Relaxed structures from a DFT study of Zn at the Σ7 (21-30)[0001] symmetric tilt grain boundary in hcp Ru

They can include metastable forms and reference structures, such as a clean host or a free molecule. Learned potentials proposed many of the starting structures, and made any amorphous part.

A bicrystal and its third vector (Ru107Zn), relaxed in r2SCAN:
108
Lattice="4.2623 7.1544 -0.0071 -4.2623 7.1544 -0.0071 0 -0.0243 24.5072" pbc="T T T"
Ru 1.067 2.715 0.561
Ru -1.065 4.311 0.601
Ru 1.065 9.869 0.561
Ru -1.065 11.467 0.587
Ru -3.197 7.281 0.972
Ru 1.067 7.282 0.979
Ru -1.065 8.838 1.766
Ru 3.197 8.838 1.773
Ru 1.066 4.814 2.068
Ru 1.066 11.969 2.068
Ru -1.065 6.3 2.341
Ru 3.197 6.3 2.336
Ru 1.066 2.234 3.13
Ru 1.066 9.389 3.13
Ru -1.065 3.784 3.308
Ru -1.066 10.938 3.294
Ru -3.197 6.846 3.837
Ru 1.067 6.845 3.83
Ru -1.065 8.36 4.279
Ru 3.198 8.359 4.285
Ru 1.066 4.29 4.774
Ru 1.066 11.445 4.774
Ru -1.065 5.836 5.04
Ru 3.198 5.835 5.033
Ru -3.197 8.877 5.727
Ru 1.066 8.876 5.734
Ru -1.065 3.257 5.988
Ru -1.065 10.411 5.978
Ru -3.196 6.342 6.525
Ru 1.065 6.342 6.517
Ru -1.065 7.87 6.917
Ru 3.197 7.868 6.921
Ru 1.066 3.785 7.443
Ru 1.065 10.94 7.443
Ru -1.065 5.32 7.681
Ru -1.065 12.473 7.668
Ru -3.194 8.396 8.392
Ru 1.063 8.396 8.399
Ru -1.065 2.769 8.682
Ru -1.065 9.932 8.673
Ru -3.197 5.83 9.114
Ru 1.067 5.83 9.107
Ru -1.065 7.346 9.538
Ru 3.197 7.35 9.535
Ru 1.076 3.267 10.149
Ru 1.057 10.421 10.149
Ru -1.066 4.812 10.283
Ru -1.066 11.987 10.29
Ru -3.173 7.846 11.151
Ru 1.044 7.847 11.157
Ru -1.065 2.218 11.374
Ru -1.066 9.351 11.434
Ru 1.052 5.506 11.644
Ru -3.185 5.505 11.651
Ru 1.049 2.815 12.845
Ru -1.065 4.415 12.824
Ru 1.083 9.969 12.845
Ru -1.065 11.605 12.828
Zn 3.197 7.12 12.956
Ru -1.065 6.991 13.251
Ru -3.178 5.462 14.05
Ru 1.049 5.462 14.043
Ru -1.066 2.297 14.35
Ru -1.065 9.473 14.306
Ru -3.177 7.943 14.597
Ru 1.046 7.943 14.605
Ru -1.065 4.869 15.397
Ru -1.065 12.04 15.399
Ru 1.068 3.335 15.566
Ru 1.063 10.49 15.566
Ru -1.065 7.427 16.089
Ru 3.197 7.406 16.165
Ru -3.186 5.907 16.567
Ru 1.056 5.906 16.561
Ru -1.065 2.82 17.041
Ru -1.065 9.994 17.022
Ru -3.189 8.443 17.291
Ru 1.06 8.443 17.298
Ru -1.065 5.394 18.019
Ru 3.197 5.392 18.015
Ru 1.064 3.855 18.257
Ru 1.069 11.01 18.257
Ru -1.066 7.927 18.775
Ru 3.197 7.928 18.769
Ru -3.193 6.402 19.204
Ru 1.062 6.402 19.197
Ru -1.065 3.325 19.722
Ru -1.066 10.477 19.706
Ru 1.065 1.793 19.937
Ru 1.067 8.947 19.937
Ru -1.065 5.872 20.676
Ru 3.197 5.871 20.671
Ru 1.066 4.342 20.942
Ru 1.066 11.496 20.942
Ru -1.065 8.433 21.364
Ru 3.197 8.428 21.373
Ru -3.196 6.915 21.835
Ru 1.066 6.915 21.829
Ru -1.065 3.859 22.431
Ru -1.065 11.013 22.417
Ru 1.066 2.285 22.538
Ru 1.066 9.44 22.538
Ru -1.065 6.398 23.465
Ru 3.197 6.401 23.453
Ru 1.066 4.938 23.699
Ru 1.066 12.093 23.699
Ru -1.065 8.766 23.893
Ru 3.197 8.767 23.9
